Relaxed structures from a DFT study of Cl substituting for Sc at the coincidence interface of Al3Sc(111) with O-terminated α-quartz SiO2(0001)

They can include metastable forms and reference structures, such as a clean host or a free molecule. Learned potentials proposed many of the starting structures, and made any amorphous part.

A periodic cell (Al81ClSc26), relaxed in r2SCAN:
108
Lattice="12.2598 0 0 0 12.2598 0 0 0 12.2598" pbc="T T T"
Cl 0 0.001 0.001
Sc 4.121 0.001 0
Sc 8.14 0 0
Al 2.023 2.024 -0.001
Al 10.238 2.024 0
Al 6.13 2.054 0
Sc 0.001 4.122 0
Sc 4.104 4.104 0
Sc 8.158 4.104 0
Al 2.054 6.13 0
Al 6.131 6.13 0
Al 10.208 6.131 0
Sc 0 8.14 0
Sc 4.104 8.156 0.001
Sc 8.157 8.157 0
Al 2.023 10.237 0
Al 6.13 10.207 0
Al 10.238 10.237 0.001
Al 2.019 0.001 2.018
Al 10.242 -0.001 2.018
Al 0.001 2.021 2.019
Al 4.082 2.038 2.036
Al 8.179 2.037 2.036
Al 2.037 4.082 2.036
Al 6.131 4.082 2.048
Al 10.224 4.082 2.035
Al 4.082 6.13 2.05
Al 8.179 6.13 2.049
Al 2.037 8.179 2.036
Al 6.131 8.178 2.048
Al 10.223 8.178 2.035
Al -0.001 10.239 2.019
Al 4.082 10.224 2.037
Al 8.178 10.223 2.037
Al 6.13 0.001 2.052
Al 0 6.13 2.052
Sc 0 0 4.121
Sc 4.104 0.001 4.103
Sc 8.158 0 4.103
Al 2.038 2.038 4.082
Al 6.13 2.05 4.08
Al 10.223 2.037 4.082
Sc 0 4.104 4.103
Sc 4.082 4.083 4.082
Sc 8.178 4.082 4.082
Al 2.05 6.13 4.082
Al 6.131 6.13 4.082
Al 10.211 6.13 4.081
Sc 0 8.157 4.103
Sc 4.082 8.178 4.083
Sc 8.178 8.178 4.082
Al 2.038 10.224 4.081
Al 6.13 10.211 4.081
Al 10.223 10.223 4.081
Al 2.054 0.001 6.13
Al 6.131 0.001 6.13
Al 10.208 0 6.131
Al 4.081 2.05 6.13
Al 8.18 2.049 6.13
Al 0 2.054 6.13
Al 2.05 4.083 6.13
Al 6.13 4.083 6.13
Al 10.212 4.082 6.129
Al 0.001 6.13 6.13
Al 4.083 6.13 6.13
Al 8.178 6.13 6.13
Al 2.05 8.179 6.131
Al 6.131 8.178 6.13
Al 10.212 8.178 6.13
Al 0.002 10.207 6.13
Al 4.081 10.212 6.13
Al 8.18 10.211 6.13
Sc 0.001 0.001 8.139
Sc 4.103 0.001 8.157
Sc 8.157 0 8.158
Al 2.038 2.038 8.179
Al 6.131 2.05 8.179
Al 10.224 2.037 8.178
Sc 0.001 4.104 8.157
Sc 4.083 4.083 8.178
Sc 8.179 4.083 8.177
Al 2.051 6.131 8.179
Al 6.13 6.131 8.178
Al 10.211 6.13 8.178
Sc 0.001 8.158 8.157
Sc 4.083 8.179 8.178
Sc 8.179 8.178 8.177
Al 2.038 10.223 8.179
Al 6.131 10.211 8.18
Al 10.223 10.223 8.178
Al 2.019 0.002 10.242
Al 6.13 0.001 10.208
Al 10.242 0 10.242
Al 0.002 2.022 10.241
Al 4.083 2.038 10.223
Al 8.179 2.037 10.223
Al 2.038 4.082 10.225
Al 6.131 4.082 10.212
Al 10.225 4.082 10.224
Al 0.002 6.131 10.208
Al 4.083 6.131 10.211
Al 8.18 6.13 10.211
Al 2.037 8.179 10.225
Al 6.131 8.179 10.211
Al 10.224 8.179 10.224
Al 0.001 10.24 10.241
Al 4.082 10.224 10.224
Al 8.178 10.223 10.223

A periodic cell (Al60ClO48Sc19Si20), relaxed in r2SCAN with the first 24 atoms held:
148
Lattice="8.6688 5.0049 0 -8.6688 5.0049 0 -0.9895 0.6145 26.0755" pbc="T T T"
Si -1.861 3.516 21.544
Si -6.321 6.066 21.567
Si 2.376 6.011 21.687
Si -1.43 8.113 21.749
O 2.099 2.583 21.96
O -2.145 4.993 22.058
O 1.904 7.372 22.425
O -1.345 9.436 22.685
O -1.459 2.54 22.798
O 2.559 5.065 23.048
O -6.461 5.19 22.994
O -0.917 7.055 22.97
Al 2.22 3.282 23.623
Al -2.137 5.674 23.707
Al 2.312 8.431 23.849
Sc 6.624 5.895 24.072
Al -0.446 3.307 24.202
Sc 0.767 5.935 24.161
Al -0.732 8.459 24.285
Al -3.807 3.241 24.42
Al 3.835 5.717 24.376
Sc -4.898 5.806 24.434
Al -7.719 5.936 24.428
Al -3.647 8.241 24.405
Sc -1.063 3.64 0.39
Al 3.337 6.072 0.421
Sc 1.831 8.526 0.446
Al 0.359 1.109 0.507
Al 1.855 3.635 0.495
Al 0.381 6.083 0.501
Al -1.096 8.612 0.475
Al -3.945 3.59 0.645
Al -5.403 6.062 0.573
Al -2.523 6.112 0.62
Al 6.198 6.064 0.574
Sc 4.695 3.549 0.657
Al -1.043 1.958 2.858
Sc 1.84 1.952 2.877
Al -5.4 4.431 2.901
Al -2.482 4.424 2.903
Al 0.381 4.446 2.864
Al 3.259 4.453 2.9
Al 6.173 4.45 2.929
Al -3.941 6.928 2.939
Al 1.838 6.939 2.87
Sc 4.72 6.924 2.913
Sc -1.045 6.967 2.873
Al 0.397 9.461 2.863
Al 0.401 2.814 5.245
Al -6.824 5.309 5.23
Al -1.037 5.309 5.245
Sc 7.624 5.318 5.232
Al 0.408 7.812 5.224
Al -2.479 2.806 5.264
Al 3.286 2.806 5.258
Sc -3.93 5.283 5.263
Sc 1.854 5.32 5.263
Al 4.738 5.313 5.286
Al -2.488 7.806 5.255
Al 3.304 7.794 5.27
Al -1.031 8.67 7.548
Al 0.379 1.142 7.582
Sc -1.047 3.673 7.643
Al 1.84 3.694 7.606
Al -5.375 6.146 7.578
Al -2.494 6.174 7.582
Al 0.424 6.156 7.607
Al 6.177 6.166 7.638
Sc 1.859 8.65 7.587
Al -3.935 3.65 7.677
Sc 4.725 3.669 7.652
Al 3.298 6.167 7.707
Sc 1.849 2.052 9.852
Al 6.316 4.545 9.943
Al -3.955 6.941 9.928
Sc -1.003 7.032 9.874
Al 0.4 9.491 9.861
Al -0.959 1.924 9.966
Al -5.389 4.552 10.007
Al -2.458 4.639 10.021
Al 0.422 4.554 10.063
Sc 4.791 7.041 10.101
Al 3.285 4.543 10.228
Al 1.862 6.994 10.178
Al -7.206 5.508 12.039
Al -2.557 7.446 12.132
Cl -2.713 3.771 12.203
Al 5.152 4.879 12.285
Al 2.232 3.018 12.445
Al -0.032 6.772 12.539
Al 2.497 8.21 12.532
Sc -1.053 2.046 12.944
O 0.664 3.312 13.313
O -8.6 5.393 13.374
O -3.248 6.522 13.426
O 5.723 6.074 13.569
O 0.949 7.97 13.625
O 3.647 7.741 13.706
O 3.294 3.075 13.826
O -0.326 5.647 13.833
Si 0.178 4.316 14.504
Si 4.567 6.771 14.54
Si -4.322 7.05 14.474
Si 0.273 9.197 14.485
O -1.014 3.293 15.064
O 3.68 5.563 15.14
O -5.137 5.779 15.085
O -1.112 8.63 15.074
O 1.229 4.612 15.684
O -7.516 4.833 15.68
O -3.548 7.767 15.721
O -3.379 2.554 15.752
Si 2.567 5.308 16.273
Si -6.122 5.421 16.292
Si -2.14 8.266 16.284
Si -2.016 3.13 16.365
O -2.186 4.576 17.035
O 2.204 6.735 16.962
O 6.279 4.629 17.104
O -5.487 4.227 17.165
O -6.333 6.719 17.245
O -1.505 7.13 17.256
O -1.423 2.064 17.43
O 3.173 4.286 17.353
Si 2.788 7.883 17.94
Si 6.992 5.629 18.144
Si -1.672 5.731 18.052
Si 2.77 2.967 18.184
O -0.227 5.313 18.639
O 4.136 7.351 18.641
O -0.259 9.995 18.564
O 1.5 3.352 19.094
O -4.622 7.642 19.116
O 1.687 8.237 19.064
O -2.749 5.844 19.253
O 6.042 5.775 19.455
Si 0.59 9.228 19.699
Si 0.465 4.374 19.766
Si 4.855 6.759 19.95
Si -3.747 6.751 20.145
O -0.658 3.469 20.469
O -0.379 8.253 20.548
O -7.378 5.384 20.569
O -3.197 2.924 20.846
O 1.177 5.376 20.829
O 3.747 5.988 20.852
O -4.801 5.857 21.004
O -2.865 7.716 21.126

A periodic cell (Al60ClO48Sc19Si20), relaxed in r2SCAN with the first 24 atoms held:
148
Lattice="8.6688 5.0049 0 -8.6688 5.0049 0 -0.9895 0.6145 26.0755" pbc="T T T"
Si -1.861 3.516 21.544
Si -6.321 6.066 21.567
Si 2.376 6.011 21.687
Si -1.43 8.113 21.749
O 2.099 2.583 21.96
O -2.145 4.993 22.058
O 1.904 7.372 22.425
O -1.345 9.436 22.685
O -1.459 2.54 22.798
O 2.559 5.065 23.048
O -6.461 5.19 22.994
O -0.917 7.055 22.97
Al 2.22 3.282 23.623
Al -2.137 5.674 23.707
Al 2.312 8.431 23.849
Sc 6.624 5.895 24.072
Al -0.446 3.307 24.202
Sc 0.767 5.935 24.161
Al -0.732 8.459 24.285
Al -3.807 3.241 24.42
Al 3.835 5.717 24.376
Sc -4.898 5.806 24.434
Al -7.719 5.936 24.428
Al -3.647 8.241 24.405
Sc -1.067 3.563 0.4
Al 3.329 5.993 0.43
Sc 1.827 8.453 0.439
Al 0.354 1.032 0.513
Al 1.847 3.556 0.5
Al 0.375 6.007 0.502
Al -1.102 8.538 0.482
Al -3.954 3.515 0.637
Sc 4.685 3.468 0.648
Al -5.403 5.975 0.591
Al -2.52 6.039 0.616
Al 6.189 5.992 0.57
Al -1.048 1.816 2.865
Sc 1.832 1.812 2.889
Al -5.413 4.293 2.901
Al -2.492 4.292 2.898
Al 0.383 4.312 2.861
Al 3.256 4.316 2.902
Al 6.167 4.314 2.927
Al -3.948 6.797 2.938
Sc -1.052 6.826 2.885
Al 1.83 6.807 2.872
Sc 4.713 6.791 2.905
Al 0.393 9.32 2.869
Al -2.488 2.61 5.246
Al -1.043 5.115 5.244
Sc 7.628 5.117 5.234
Al 0.406 7.621 5.244
Al 0.407 2.61 5.252
Al 3.276 2.613 5.268
Al -6.833 5.113 5.255
Sc -3.951 5.107 5.26
Sc 1.849 5.116 5.258
Al 4.731 5.12 5.277
Al -2.491 7.617 5.261
Al 3.283 7.606 5.261
Al 0.382 0.889 7.641
Al -3.929 3.386 7.601
Sc -1.024 3.414 7.583
Sc 4.725 3.411 7.647
Al -5.389 5.916 7.625
Al -2.516 5.907 7.596
Al 0.428 5.908 7.599
Al 6.174 5.907 7.604
Al -1.039 8.438 7.594
Sc 1.855 8.405 7.646
Al 1.848 3.42 7.658
Al 3.29 5.915 7.662
Al -2.455 4.221 9.842
Al -1.039 1.655 9.925
Sc -1.018 6.714 9.866
Sc 1.845 1.687 10.042
Al -5.337 4.236 9.979
Al 0.444 4.256 10.015
Al 6.237 4.256 10.011
Al -3.902 6.708 10.015
Sc 4.734 6.74 10.04
Al 0.364 9.211 10.03
Al 3.29 4.266 10.102
Al 1.835 6.709 10.22
Al -2.317 7.473 12.133
Sc -3.76 4.758 12.334
Al 2.388 8.377 12.282
Al 0.109 1.872 12.427
Al 2.443 3.018 12.35
Al 4.863 4.555 12.42
Al 0.174 6.841 12.54
Cl -1.798 3.377 12.706
O 5.114 6.067 13.201
O -3.209 6.424 13.421
O -0.384 0.614 13.506
O 1.032 3.158 13.498
O -4.892 3.286 13.473
O 0.997 8.348 13.467
O 3.743 3.402 13.589
O 0.168 5.641 13.783
Si 4.501 7.05 14.306
Si -4.206 7.197 14.45
Si 0.192 9.458 14.416
Si 0.447 4.289 14.561
O -5.258 6.077 14.938
O 3.497 6.108 15.146
O -0.948 8.542 15.118
O -0.733 3.527 15.334
O -3.204 2.733 15.409
O -7.57 5.115 15.597
O 1.487 4.585 15.749
O -3.42 7.814 15.688
Si -6.165 5.616 16.214
Si -1.975 3.27 16.3
Si -2.015 8.314 16.303
Si 2.632 5.515 16.356
O -5.543 4.329 16.978
O -2.335 4.679 17.016
O 6.341 4.713 17.012
O 2.094 6.821 17.149
O -6.216 6.892 17.209
O -1.506 7.192 17.343
O -1.571 2.185 17.434
O 3.373 4.483 17.375
Si 2.755 8.073 17.928
Si 6.927 5.736 18.106
Si -1.726 5.756 18.061
Si 2.865 3.149 18.161
O -0.291 5.298 18.633
O 4.12 7.579 18.631
O -0.327 10.148 18.595
O 1.559 3.497 19.033
O 1.695 8.5 19.05
O -4.582 7.751 19.136
O -2.782 5.869 19.275
O 5.912 5.808 19.366
Si 0.517 9.355 19.713
Si 0.453 4.405 19.761
Si 4.797 6.847 19.9
Si -3.764 6.794 20.15
O -0.64 3.463 20.473
O -0.413 8.296 20.515
O -7.481 5.474 20.638
O 1.143 5.4 20.849
O 3.691 6.045 20.776
O -3.197 2.93 20.852
O -4.832 5.86 20.948
O -2.88 7.716 21.166

A periodic cell (Al60ClO48Sc19Si20), relaxed in r2SCAN with the first 24 atoms held:
148
Lattice="8.6688 5.0049 0 -8.6688 5.0049 0 -0.9895 0.6145 26.0755" pbc="T T T"
Si -1.861 3.516 21.544
Si -6.321 6.066 21.567
Si 2.376 6.011 21.687
Si -1.43 8.113 21.749
O 2.099 2.583 21.96
O -2.145 4.993 22.058
O 1.904 7.372 22.425
O -1.345 9.436 22.685
O -1.459 2.54 22.798
O 2.559 5.065 23.048
O -6.461 5.19 22.994
O -0.917 7.055 22.97
Al 2.22 3.282 23.623
Al -2.137 5.674 23.707
Al 2.312 8.431 23.849
Sc 6.624 5.895 24.072
Al -0.446 3.307 24.202
Sc 0.767 5.935 24.161
Al -0.732 8.459 24.285
Al -3.807 3.241 24.42
Al 3.835 5.717 24.376
Sc -4.898 5.806 24.434
Al -7.719 5.936 24.428
Al -3.647 8.241 24.405
Sc -1.077 3.597 0.398
Al 3.321 6.028 0.428
Sc 1.813 8.484 0.442
Al 0.341 1.063 0.508
Al 1.837 3.594 0.502
Al 0.361 6.041 0.498
Al -1.113 8.571 0.477
Al -3.966 3.544 0.641
Sc 4.672 3.501 0.647
Al -5.416 6.01 0.583
Al 6.177 6.024 0.576
Al -2.535 6.071 0.616
Al -1.071 1.879 2.865
Sc 1.808 1.873 2.879
Al -2.51 4.349 2.901
Al -5.438 4.351 2.9
Al 0.353 4.367 2.869
Al 3.233 4.374 2.901
Al 6.143 4.372 2.928
Al -3.972 6.85 2.93
Sc -1.076 6.886 2.875
Al 1.806 6.862 2.871
Sc 4.692 6.852 2.924
Al 0.367 9.382 2.865
Al -6.87 5.2 5.244
Sc -3.981 5.188 5.244
Sc 7.591 5.201 5.232
Al 0.375 7.697 5.226
Al -2.512 2.702 5.273
Al 0.359 2.698 5.257
Al 3.238 2.693 5.253
Al -1.08 5.196 5.256
Sc 1.817 5.203 5.266
Al 4.698 5.201 5.29
Al -2.524 7.691 5.252
Al 3.253 7.691 5.279
Al -1.089 8.497 7.543
Al 0.3 0.989 7.636
Al 1.803 3.547 7.628
Sc 4.663 3.481 7.614
Al -5.426 5.986 7.603
Al -2.564 5.987 7.596
Al 0.373 6.024 7.606
Al 6.094 6.029 7.649
Sc 1.784 8.511 7.603
Al -3.996 3.467 7.651
Sc -1.071 3.534 7.666
Al 3.275 6.033 7.776
Al 6.225 4.347 9.786
Sc 1.805 1.889 9.888
Al -5.414 4.252 9.947
Al -2.635 4.284 9.913
Sc -1.087 6.822 9.891
Al -1.187 1.748 10.019
Al -3.995 6.775 9.98
Al 0.329 9.324 9.954
Al 0.419 4.394 10.086
Al 3.351 4.454 10.198
Al 1.841 6.814 10.202
Al 5.288 5.167 12.044
Al -7.209 5.414 12.079
Al -2.521 7.696 12.105
Al 2.236 3.039 12.42
Cl -2.183 4.046 12.477
Sc -4.403 5.077 12.493
Al 2.376 8.033 12.459
Al -0.077 6.741 12.603
Sc -0.901 2.021 12.919
O 0.713 3.363 13.347
O -8.563 5.344 13.435
O -3.375 6.683 13.366
O -4.849 3.06 13.524
O 5.747 6.25 13.452
O 1 7.916 13.717
O 3.254 3.24 13.866
O -0.327 5.688 13.972
Si 4.629 6.978 14.416
Si -4.358 7.265 14.522
Si 0.353 9.178 14.545
Si 0.244 4.344 14.563
O 3.64 5.841 15.007
O -5.07 5.861 15.024
O -0.863 3.289 15.199
O -1.028 8.641 15.163
O -3.325 2.705 15.665
O 1.331 4.679 15.697
O -7.417 4.858 15.705
O -3.501 7.878 15.729
Si 2.638 5.456 16.223
Si -6.043 5.503 16.28
Si -2.095 8.353 16.34
Si -1.979 3.215 16.385
O 2.244 6.863 16.934
O -2.184 4.684 16.998
O 6.287 4.742 17.087
O -6.229 6.859 17.149
O -5.393 4.344 17.189
O 3.283 4.428 17.298
O -1.531 7.228 17.349
O -1.499 2.169 17.52
Si 2.826 7.989 17.938
Si 2.831 3.107 18.127
Si -1.688 5.79 18.074
Si 6.975 5.704 18.178
O 4.149 7.41 18.646
O -0.275 10.06 18.573
O -0.252 5.36 18.659
O 1.525 3.456 19.002
O 1.692 8.329 19.028
O -4.602 7.732 19.096
O -2.79 5.86 19.249
O 6.017 5.78 19.482
Si 0.57 9.268 19.699
Si 0.46 4.399 19.756
Si 4.841 6.785 19.958
Si -3.766 6.797 20.13
O -0.651 3.471 20.455
O -0.387 8.265 20.532
O -7.407 5.409 20.585
O 1.172 5.381 20.833
O 3.729 5.999 20.83
O -3.205 2.94 20.855
O -4.822 5.88 20.955
O -2.869 7.73 21.122

A periodic cell (Al60ClO48Sc19Si20), relaxed in r2SCAN with the first 24 atoms held:
148
Lattice="8.6688 5.0049 0 -8.6688 5.0049 0 -0.9895 0.6145 26.0755" pbc="T T T"
Si -1.861 3.516 21.544
Si -6.321 6.066 21.567
Si 2.376 6.011 21.687
Si -1.43 8.113 21.749
O 2.099 2.583 21.96
O -2.145 4.993 22.058
O 1.904 7.372 22.425
O -1.345 9.436 22.685
O -1.459 2.54 22.798
O 2.559 5.065 23.048
O -6.461 5.19 22.994
O -0.917 7.055 22.97
Al 2.22 3.282 23.623
Al -2.137 5.674 23.707
Al 2.312 8.431 23.849
Sc 6.624 5.895 24.072
Al -0.446 3.307 24.202
Sc 0.767 5.935 24.161
Al -0.732 8.459 24.285
Al -3.807 3.241 24.42
Al 3.835 5.717 24.376
Sc -4.898 5.806 24.434
Al -7.719 5.936 24.428
Al -3.647 8.241 24.405
Sc -1.053 3.596 0.399
Al 3.346 6.026 0.429
Sc 1.843 8.482 0.441
Al 0.369 1.064 0.512
Al 1.867 3.587 0.496
Al 0.393 6.037 0.504
Al -1.086 8.569 0.479
Al -3.935 3.549 0.646
Al -5.391 6.014 0.582
Al 6.207 6.023 0.574
Al -2.506 6.07 0.616
Sc 4.705 3.504 0.656
Al -1.022 1.876 2.866
Sc 1.861 1.871 2.885
Al -2.461 4.345 2.902
Al -5.381 4.351 2.903
Al 0.405 4.365 2.868
Al 3.283 4.374 2.907
Al 6.195 4.37 2.932
Sc 4.742 6.847 2.915
Al -3.918 6.854 2.942
Sc -1.023 6.884 2.878
Al 1.859 6.859 2.875
Al 0.42 9.378 2.866
Al 0.437 2.695 5.25
Al -6.791 5.192 5.24
Al -1.005 5.19 5.247
Sc 7.66 5.198 5.231
Al 0.44 7.697 5.235
Al -2.448 2.686 5.268
Al 3.324 2.695 5.266
Sc -3.9 5.175 5.263
Sc 1.887 5.202 5.265
Al 4.774 5.201 5.297
Al -2.453 7.694 5.264
Al 3.337 7.682 5.278
Al 0.432 0.993 7.581
Sc -0.991 3.512 7.643
Al 1.892 3.552 7.619
Al -5.314 5.994 7.588
Al -2.457 6.011 7.587
Al 0.464 6.006 7.6
Al 6.212 6.016 7.643
Al -1.002 8.542 7.583
Sc 1.898 8.501 7.62
Al -3.884 3.499 7.662
Sc 4.779 3.511 7.681
Al 3.359 6.024 7.692
Al -0.887 1.731 9.947
Sc 1.937 1.876 9.858
Sc -0.963 6.838 9.853
Al 0.429 9.32 9.929
Al -5.37 4.329 9.973
Al -2.383 4.423 9.964
Al -3.901 6.759 9.988
Al 0.468 4.347 10.074
Al 6.294 4.365 10.101
Sc 4.823 6.881 10.14
Al 3.343 4.384 10.155
Al 1.888 6.762 10.19
Cl -2.322 3.168 12.107
Al -7.407 5.579 12.117
Al -2.388 7.363 12.101
Al 2.253 3.046 12.406
Al 4.842 4.516 12.493
Sc -4.196 4.768 12.508
Al 0.038 6.592 12.544
Al 2.322 8.075 12.451
O -8.626 5.264 13.334
O -3.26 6.373 13.422
O 3.745 3.334 13.536
O 5.23 5.827 13.545
O -4.919 3.042 13.569
O 1.164 3.308 13.7
O -0.388 5.403 13.699
O 0.956 7.839 13.674
Si 0.257 9.154 14.449
Si 4.405 6.827 14.473
Si -4.264 7.152 14.45
Si 0.192 4.205 14.577
O -5.293 5.975 14.909
O 3.192 5.945 15.077
O -1.093 8.546 15.093
O -0.98 3.247 15.159
O -3.422 2.526 15.662
O -7.524 4.801 15.655
O -3.511 7.742 15.721
O 0.935 4.838 15.891
Si -6.172 5.484 16.216
Si -2.058 3.089 16.328
Si -2.091 8.235 16.317
Si 2.325 5.483 16.351
O -5.449 4.295 17.045
O -2.29 4.531 17.036
O 6.268 4.579 17.128
O 3.118 4.361 17.226
O -6.318 6.781 17.175
O 2.074 6.832 17.208
O -1.515 7.072 17.267
O -1.536 2.046 17.454
Si -1.72 5.663 18.04
Si 2.818 8.033 17.977
Si 2.776 3.049 18.112
Si 6.941 5.617 18.158
O 4.18 7.474 18.632
O -0.296 10.018 18.585
O -0.285 5.27 18.659
O -4.603 7.71 19.036
O 1.526 3.395 19.065
O 1.81 8.489 19.143
O -2.799 5.834 19.234
O 5.978 5.749 19.459
Si 0.569 9.307 19.742
Si 0.46 4.365 19.772
Si 4.839 6.795 19.934
Si -3.768 6.792 20.092
O -0.639 3.441 20.489
O -7.494 5.48 20.647
O -0.36 8.258 20.555
O 1.167 5.375 20.837
O 3.714 6.021 20.81
O -3.197 2.923 20.861
O -4.837 5.883 20.925
O -2.863 7.719 21.099

A slab (Al60ClO48Sc19Si20, net moment 1.6 μB), relaxed in r2SCAN with the first 24 atoms held:
148
Lattice="8.6688 5.0049 0 -8.6688 5.0049 0 0 0 38.53" pbc="T T F"
Si -1.861 3.516 15.063
Si -6.321 6.066 15.087
Si 2.376 6.011 15.206
Si -1.43 8.113 15.268
O 2.099 2.583 15.479
O -2.145 4.993 15.578
O 1.904 7.372 15.944
O 7.324 4.431 16.205
O -1.459 2.54 16.318
O -6.461 5.19 16.513
O -0.917 7.055 16.489
O 2.559 5.065 16.567
Al 2.22 3.282 17.142
Al -2.137 5.674 17.226
Al 2.312 8.431 17.369
Sc 6.624 5.895 17.591
Al -0.446 3.307 17.721
Sc 0.767 5.935 17.681
Al -0.732 8.459 17.805
Al 0.95 0.931 17.948
Al -3.807 3.241 17.94
Al 5.022 3.236 17.925
Al 3.835 5.717 17.895
Sc -4.898 5.806 17.953
O -3.62 6.887 6.5
O 5.619 6.517 6.591
O 0.322 4.589 6.686
O 1.126 9.073 6.746
O 3.019 3.186 7.556
O 6.418 5.556 7.612
O 1.834 8.017 7.742
Si -4.368 7.157 7.884
O 1.751 2.621 8
Si 0.683 3.917 8.086
Si 5.184 6.471 8.149
Si 0.673 9.011 8.296
O 3.824 5.8 8.625
O -4.994 5.878 8.665
O -0.737 8.427 8.754
O -0.547 3.217 8.883
O -3.349 7.867 8.943
O 1.309 5.028 9.095
O -3.136 2.674 9.154
O -7.523 5.139 9.349
Si 2.671 5.578 9.721
Si -2.022 8.301 9.713
Si -6.057 5.651 9.839
Si -1.783 3.175 9.889
O 2.308 6.991 10.434
O -2.105 4.62 10.539
O 6.357 4.72 10.455
O 2.456 1.962 10.772
O -5.458 4.484 10.802
O 3.228 4.534 10.85
O -1.651 7.22 10.868
O -1.448 2.136 11.101
Si 2.853 8.085 11.473
Si 6.972 5.642 11.627
Si -1.724 5.783 11.575
Si 2.836 3.217 11.694
O 8.357 4.977 12.121
O 4.176 7.499 12.188
O -0.29 5.447 12.253
O 1.543 3.552 12.601
O 1.723 8.305 12.617
O 4.068 2.839 12.691
O -2.84 5.856 12.761
O 5.95 5.704 12.91
Si 0.579 9.246 13.227
Si 0.432 4.46 13.299
Si 4.847 6.761 13.435
Si -3.778 6.825 13.635
O -0.648 3.488 14
O -7.424 5.407 14.132
O -0.358 8.246 14.097
O 3.713 5.998 14.335
O -3.177 2.853 14.414
O 1.112 5.399 14.446
O -4.817 5.903 14.501
O -2.871 7.712 14.686
Sc -2.068 4.221 19.992
Al 2.333 6.655 20.02
Sc 0.826 9.115 20.046
Al -0.649 1.691 20.106
Al 0.846 4.216 20.102
Al 6.564 4.19 20.08
Al -0.622 6.666 20.105
Al 2.267 1.637 20.178
Al -4.953 4.17 20.238
Al 5.19 6.649 20.174
Al -3.53 6.697 20.223
Sc 3.684 4.129 20.254
Al -2.066 2.505 22.466
Sc 0.823 2.508 22.482
Al 3.714 2.481 22.54
Al -6.417 4.989 22.503
Al -3.505 4.983 22.504
Al -0.632 5.007 22.459
Al 2.243 5.009 22.502
Al 5.156 5.007 22.535
Al 8.048 5.012 22.478
Sc -2.062 7.522 22.486
Al 0.815 7.503 22.473
Sc 3.698 7.481 22.507
Al -0.625 3.338 24.848
Al -2.069 5.845 24.846
Al -0.62 8.348 24.848
Al 0.815 0.839 24.852
Al -3.517 3.336 24.851
Al 2.256 3.338 24.868
Al 5.156 3.338 24.866
Sc -4.966 5.834 24.876
Sc 0.817 5.845 24.856
Al 3.706 5.839 24.875
Sc 6.601 5.842 24.864
Al 2.255 8.341 24.857
Al -0.638 1.682 27.248
Al 2.263 1.671 27.231
Al -4.964 4.18 27.22
Sc -2.08 4.179 27.17
Al 0.803 4.181 27.247
Sc 3.706 4.173 27.231
Al 6.602 4.183 27.221
Al -3.522 6.674 27.217
Al -0.629 6.668 27.231
Al 2.251 6.666 27.232
Al 5.158 6.681 27.241
Sc 0.818 9.182 27.219
Sc -2.1 7.534 29.539
Sc 3.676 7.527 29.547
Sc 0.853 2.487 29.579
Al 3.75 2.501 29.627
Al -6.378 4.978 29.625
Al -3.471 4.982 29.573
Al -2.059 2.523 29.671
Al -0.63 4.992 29.67
Al 2.183 5.012 29.666
Al 5.156 5.093 29.716
Al 8.002 5.075 29.664
Al 0.745 7.469 29.71
Al 0.97 0.697 31.94
Al 2.461 3.275 31.948
Al 5.155 3.509 31.919
Al 3.489 5.816 31.864
Al 2.117 8.257 31.916
Al -0.718 8.547 31.862
Sc -4.745 5.716 32.039
Cl -3.633 5.031 33.938
